Relaxed point defects in Gd3YO6 (R-3)

Each is one defect in a periodic cell, named by the atoms that it adds and removes. Nearby atoms may have rearranged, and its site needn't be the most stable one. Unless it was free, the lattice is the bulk crystal's, which may come from another functional.

One interstitial H atom (Gd6HO12Y2, net moment 1 μB), relaxed in r2SCAN with the lattice free:
21
Lattice="4.8927 2.824 3.8686 -4.864 2.8098 3.8433 0.0019 -5.5967 3.8273" pbc="T T T"
H 1.769 0.835 4.356
O 2.038 -0.19 4.648
O -1.159 -1.56 4.699
O -0.87 1.838 4.681
O 1.06 -4.243 5.151
Gd 1.001 3.336 5.227
Gd 2.478 -2.492 5.269
Gd -3.39 -0.906 5.288
O -4.229 1.228 5.313
O 3.289 3.063 5.429
Y -0.046 0.046 5.855
Gd -2.461 2.518 6.135
O -1.005 4.283 6.128
O -3.158 -3.043 6.2
O 4.227 -1.21 6.23
Gd -0.873 -3.386 6.273
Gd 3.471 0.947 6.387
O 0.823 -1.768 6.849
O -1.988 0.282 6.885
O 1.231 1.588 6.927
Y -0.006 5.577 7.67
